Relaxed crystal structures

PdI2Br (Fddd), relaxed in r2SCAN+rVV10:
{"group": "Fddd", "origin": 1, "cell": {"a": 7.868, "b": 10.846, "c": 22.191}, "sites": [["Pd", "8a", 0, 0, 0], ["Pd", "8b", 0, 0, 0.5], ["Br", "16f", 0, 0.2373, 0], ["I", "32h", 0.2535, 0.0003, 0.0809]]}

Pd2I5Br (P-1), relaxed in r2SCAN+rVV10:
{"group": "P-1", "cell": {"a": 7.89, "b": 11.359, "c": 6.498, "alpha": 115.89, "beta": 107.66, "gamma": 90}, "sites": [["Pd", "1a", 0, 0, 0], ["Pd", "1c", 0, 0.5, 0], ["Pd", "1d", 0.5, 0, 0], ["Pd", "1e", 0.5, 0.5, 0], ["Br", "2i", -0.0015, 0.2232, -0.0047], ["I", "2i", 0.4997, 0.2535, -0.0075], ["I", "2i", 0.336, 0.0857, 0.3322], ["I", "2i", 0.1704, 0.9173, 0.6705], ["I", "2i", 0.3255, 0.5783, 0.3246], ["I", "2i", 0.1635, 0.4194, 0.676]]}

Pd2I5Br (Fdd2), relaxed in r2SCAN+rVV10:
{"group": "Fdd2", "cell": {"a": 7.896, "b": 22.041, "c": 11.224}, "sites": [["Pd", "8a", 0, 0, 0], ["Pd", "8a", 0, 0, 0.4955], ["Br", "8a", 0, 0, 0.2361], ["I", "8a", 0, 0, 0.7547], ["I", "16b", 0.2528, 0.0816, 0.9974], ["I", "16b", 0.2526, 0.9183, 0.9962]]}

Pd2I5Br (P-1), relaxed in r2SCAN+rVV10:
{"group": "P-1", "cell": {"a": 7.899, "b": 11.219, "c": 6.508, "alpha": 115.58, "beta": 107.68, "gamma": 89.96}, "sites": [["Pd", "2i", 0.2501, 0.2438, 0.0004], ["Pd", "2i", 0.7504, 0.2452, 0.0015], ["Br", "2i", 0.2506, 0.0115, -0.0002], ["I", "2i", 0.2494, 0.4894, -0.0005], ["I", "2i", 0.5848, 0.3264, 0.327], ["I", "2i", 0.0787, 0.3247, 0.327], ["I", "2i", 0.4227, 0.1633, 0.676], ["I", "2i", 0.9154, 0.1617, 0.6761]]}

PdI2Br (C2/m), relaxed in r2SCAN+rVV10:
{"group": "C2/m", "cell": {"a": 6.703, "b": 11.096, "c": 7.871, "beta": 126.03}, "sites": [["Pd", "2a", 0, 0, 0], ["Pd", "2c", 0, 0, 0.5], ["Br", "4i", 0.4749, 0, 0.2377], ["I", "8j", -0.0009, 0.1619, 0.2529]]}
